Monoclinic AgIn3SbAsSe2 from first principles

AgIn3SbAsSe2 was built from AgIn3P2Se2 (P-4m2; itself a constructed crystal) by replacing P by Sb, then making a 2 + 2 superlattice of Sb and As (100) planes (on the ordered crystal's own axes).

Structure relaxed by r2SCAN in the program VASP. Also run on that structure: the hybrid HSE06 (VASP). Relaxed separately: PBEsol (VASP).

Computing times, on virtual CPUs of a shared Intel Xeon server
Method | k-points | One run
r2SCAN (VASP) | 6×3×2 | 4.6 min on 4 CPUs
PBEsol (VASP) | 6×3×2 | 4.4 min on 2 CPUs
HSE06 (VASP) | 3×2×1 | 6 min on 4 CPUs
M06-SX (VASP) | 3×2×1 | 6.2 min on 4 CPUs
One run is the wall time to compute the 16-atom cell from scratch, at fixed geometry with those k-points, plus any analysis of its bands, orbitals and charges, which differs between methods.

Spin-orbit coupling is left out of the properties listed below, though the crystal holds Sb.

The crystal is monoclinic (Pm). Its primitive cell in fractional coordinates:
a, b, c = 4.393, 8.809, 12.383 Å; α, β, γ = 89.95°, 90°, 90°
As 0.5 0.9937 0.3696
As 0 0.7561 0.6304
Sb 0.5 0.5037 0.3701
Sb 0 0.2455 0.6286
Se 0.5 0.9949 0.8801
Se 0.5 0.5048 0.8787
Se 0 0.7533 0.1174
Se 0 0.247 0.1233
Ag 0 0.0038 0.9985
Ag 0 0.4976 0.002
In 0 0.989 0.4926
In 0 0.5126 0.5079
In 0.5 0.7591 0.2372
In 0.5 0.2384 0.2454
In 0.5 0.752 0.7525
In 0.5 0.2484 0.7658

Ag has 4 Se at 2.64 to 2.68 Å.

At 0 K, the machine-learned potential PET-OMAD-S finds no imaginary vibration in a supercell of 32 atoms.

Property | Method and value
Band gap (eV) | r2SCAN gives 0.00, HSE06 gives 0.17, PBEsol gives 0.00
Formation energy (eV/atom) | r2SCAN gives −0.396, PBEsol gives −0.226
Volume per atom (Å³) | r2SCAN gives 29.95, PBEsol gives 29.34

It has no band gap in r2SCAN.